Relaxed crystal structures

Ba2NdBiO6 (P21/c), relaxed in PBE:
{"group": "P2_1/n", "cell": {"a": 6.239, "b": 6.237, "c": 8.797, "beta": 89.68}, "sites": [["Ba", "4e", 0.993, 0.0204, 0.2489], ["Bi", "2c", 0, 0.5, 0], ["Nd", "2b", 0.5, 0, 0], ["O", "4e", 0.0732, 0.4854, 0.2376], ["O", "4e", 0.738, 0.2853, 0.039], ["O", "4e", 0.2116, 0.235, 0.9599]]}

Ba2NdBiO6 (Fm-3m), relaxed in PBE:
{"group": "Fm-3m", "cell": {"a": 8.85}, "sites": [["Ba", "8c", 0.25, 0.25, 0.25], ["Nd", "4b", 0.5, 0.5, 0.5], ["Bi", "4a", 0, 0, 0], ["O", "24e", 0.2391, 0, 0]]}
